Relaxed surfaces of SbSO5F (P21/c)

Miller indices refer to the conventional cell with roughly a = 8.2 Å, b = 8.0 Å, c = 7.2 Å, beta = 99.1°. A slab's termination, or an adsorbate's site, needn't be the most stable one. Unless it was free, the lattice is the bulk crystal's, which may come from another functional.

A (110) slab (8 F, 40 O, 8 S and 8 Sb atoms), relaxed in r2SCAN+rVV10:
64
Lattice="6.9633 0 0 1.0383 11.0292 0 0 0 25.6441" pbc="T T F"
O 1.492 6.96 6.505
O 1.879 0.496 7.139
S 1.678 7.559 7.762
O 3.163 7.777 8.045
O 0.98 8.905 7.986
S 2.386 0.527 8.452
O 3.423 1.63 8.608
F 0.907 3.464 8.712
O 4.127 10.297 8.867
O 1.131 6.789 8.976
O 5.601 8.096 9.182
F 4.367 4.146 9.435
O 1.329 0.759 9.52
O 5.89 1.901 9.798
Sb 3.837 8.482 9.832
Sb 7.325 8.439 9.945
Sb 0.666 2.513 10.3
Sb 4.146 2.503 10.292
O 2.112 9.051 10.468
O 6.671 10.256 10.591
F 3.694 6.834 10.688
O 2.409 2.955 10.943
O 3.832 0.699 11.235
O 6.892 4.155 11.24
O 4.6 9.359 11.513
F 6.985 7.571 11.554
S 5.602 10.479 11.656
O 0.334 1.474 12.051
O 4.831 3.178 12.087
S 5.887 4.229 12.376
O 5.375 5.53 12.528
O 1.886 5.686 12.678
O 6.115 10.551 12.966
O 2.626 10.708 13.116
S 1.076 0.98 13.269
O 2.133 2.03 13.557
O 6.629 3.735 13.593
S 2.4 5.759 13.988
O 3.402 6.879 14.131
F 1.017 8.667 14.09
O 7.035 1.054 14.404
O 3.131 4.51 14.409
O 4.554 2.254 14.701
F 4.307 9.404 14.956
O 1.33 5.982 15.053
O 5.89 7.186 15.176
Sb 6.297 2.695 15.345
Sb 2.817 2.706 15.352
Sb 7.64 7.799 15.699
O 1.073 3.307 15.846
Sb 4.164 7.756 15.812
O 5.634 4.45 16.124
F 2.597 1.062 16.209
O 2.401 8.142 16.462
O 6.871 9.449 16.668
O 3.875 5.941 16.777
F 6.056 1.745 16.932
O 3.541 3.578 17.036
S 4.578 4.682 17.193
O 4.838 8.46 17.599
O 7.022 7.333 17.658
S 6.324 8.679 17.882
O 5.084 4.712 18.505
O 6.51 9.278 19.139
